Relaxed surfaces of KTe3Mg4Sb (P-3m1)

Miller indices refer to the conventional cell with roughly a = 4.6 Å, c = 31.4 Å. A slab's termination, or an adsorbate's site, needn't be the most stable one. Unless it was free, the lattice is the bulk crystal's, which may come from another functional.

A (0001) slab (8 K, 32 Mg, 8 Sb and 24 Te atoms), relaxed in r2SCAN+rVV10 with the first 38 atoms held:
72
Lattice="4.6601 0 0 0 8.0716 0 0 0 79.1512" pbc="T T F"
K 0 0 23.678
K 2.33 4.036 23.678
Te 0 2.691 25.975
Te 2.33 6.726 25.975
Mg 2.33 1.345 27.033
Mg 0 5.381 27.033
Mg 0 2.691 29.368
Mg 2.33 6.726 29.368
Sb 2.33 1.345 29.779
Sb 0 5.381 29.779
Mg 2.33 1.345 32.586
Mg 0 5.381 32.586
Te 0 2.691 33.463
Te 2.33 6.726 33.463
Mg 0 2.691 36.256
Mg 2.33 6.726 36.256
Te 2.33 1.345 37.253
Te 0 5.381 37.253
K 0 0 39.576
K 2.33 4.036 39.576
Te 0 2.691 41.899
Te 2.33 6.726 41.899
Mg 2.33 1.345 42.895
Mg 0 5.381 42.895
Te 2.33 1.345 45.688
Te 0 5.381 45.688
Mg 0 2.691 46.565
Mg 2.33 6.726 46.565
Sb 0 2.691 49.373
Sb 2.33 6.726 49.373
Mg 2.33 1.345 49.783
Mg 0 5.381 49.783
Mg 0 2.691 52.118
Mg 2.33 6.726 52.118
Te 2.33 1.345 53.177
Te 0 5.381 53.177
K 0 0 55.473
K 2.33 4.036 55.473
K 0 8.049 8.234
Te 0 2.687 10.129
Te 2.33 6.733 10.2
Mg 0 5.315 11.113
Mg 2.33 1.415 11.169
Te 2.33 1.351 13.948
Te 0 5.38 13.898
Mg 0 2.702 14.798
Mg 2.33 6.721 14.777
Sb 0 2.689 17.598
Sb 2.33 6.714 17.581
Mg 2.33 1.336 17.952
Mg 0 5.377 18.013
Mg 0 2.681 20.329
Mg 2.33 6.735 20.316
Te 2.33 1.342 21.37
Te 0 5.383 21.351
Te 0 2.693 57.781
Te 2.33 6.724 57.8
Mg 2.33 1.354 58.823
Mg 0 5.372 58.835
Mg 2.33 6.731 61.138
Mg 0 2.7 61.199
Sb 2.33 1.347 61.553
Sb 0 5.394 61.571
Mg 2.33 1.334 64.354
Mg 0 5.386 64.374
Te 0 2.684 65.203
Te 2.33 6.727 65.254
Mg 0 2.621 67.982
Mg 2.33 6.792 68.038
Te 2.33 1.349 69.022
Te 0 5.375 68.951
K 2.33 4.059 70.917

A (0001) slab (8 K, 32 Mg, 8 Sb and 24 Te atoms), relaxed in r2SCAN+rVV10 with the first 38 atoms held:
72
Lattice="4.6601 0 0 0 8.0716 0 0 0 79.1512" pbc="T T F"
K 0 0 23.678
K 2.33 4.036 23.678
Te 0 2.691 26.001
Te 2.33 6.726 26.001
Mg 2.33 1.345 26.998
Mg 0 5.381 26.998
Te 2.33 1.345 29.79
Te 0 5.381 29.79
Mg 0 2.691 30.667
Mg 2.33 6.726 30.667
Sb 0 2.691 33.475
Sb 2.33 6.726 33.475
Mg 2.33 1.345 33.885
Mg 0 5.381 33.885
Mg 0 2.691 36.22
Mg 2.33 6.726 36.22
Te 2.33 1.345 37.279
Te 0 5.381 37.279
K 0 0 39.576
K 2.33 4.036 39.576
Te 0 2.691 41.872
Te 2.33 6.726 41.872
Mg 2.33 1.345 42.931
Mg 0 5.381 42.931
Mg 0 2.691 45.266
Mg 2.33 6.726 45.266
Sb 2.33 1.345 45.676
Sb 0 5.381 45.676
Mg 2.33 1.345 48.484
Mg 0 5.381 48.484
Te 0 2.691 49.361
Te 2.33 6.726 49.361
Mg 0 2.691 52.154
Mg 2.33 6.726 52.154
Te 2.33 1.345 53.15
Te 0 5.381 53.15
K 0 0 55.473
K 2.33 4.036 55.473
K 0 0.076 8.206
Te 2.33 6.725 10.078
Te 0 2.699 10.222
Mg 2.33 1.328 11.22
Mg 0 5.397 11.153
Mg 0 2.686 13.414
Sb 0 5.373 13.894
Mg 2.33 6.761 13.856
Sb 2.33 1.394 13.96
Mg 2.33 1.364 16.743
Mg 0 5.345 16.698
Te 0 2.685 17.622
Te 2.33 6.716 17.562
Mg 0 2.69 20.39
Mg 2.33 6.725 20.354
Te 0 5.388 21.342
Te 2.33 1.336 21.356
Te 0 2.7 57.795
Te 2.33 6.719 57.81
Mg 2.33 1.345 58.761
Mg 0 5.382 58.797
Te 2.33 1.351 61.53
Te 0 5.391 61.59
Mg 0 2.672 62.408
Mg 2.33 6.762 62.454
Sb 0 2.642 65.191
Mg 0 5.346 65.295
Sb 2.33 6.734 65.257
Mg 2.33 1.349 65.737
Mg 0 2.708 67.931
Mg 2.33 6.71 67.998
Te 2.33 1.337 68.93
Te 0 5.382 69.073
K 2.33 3.96 70.945
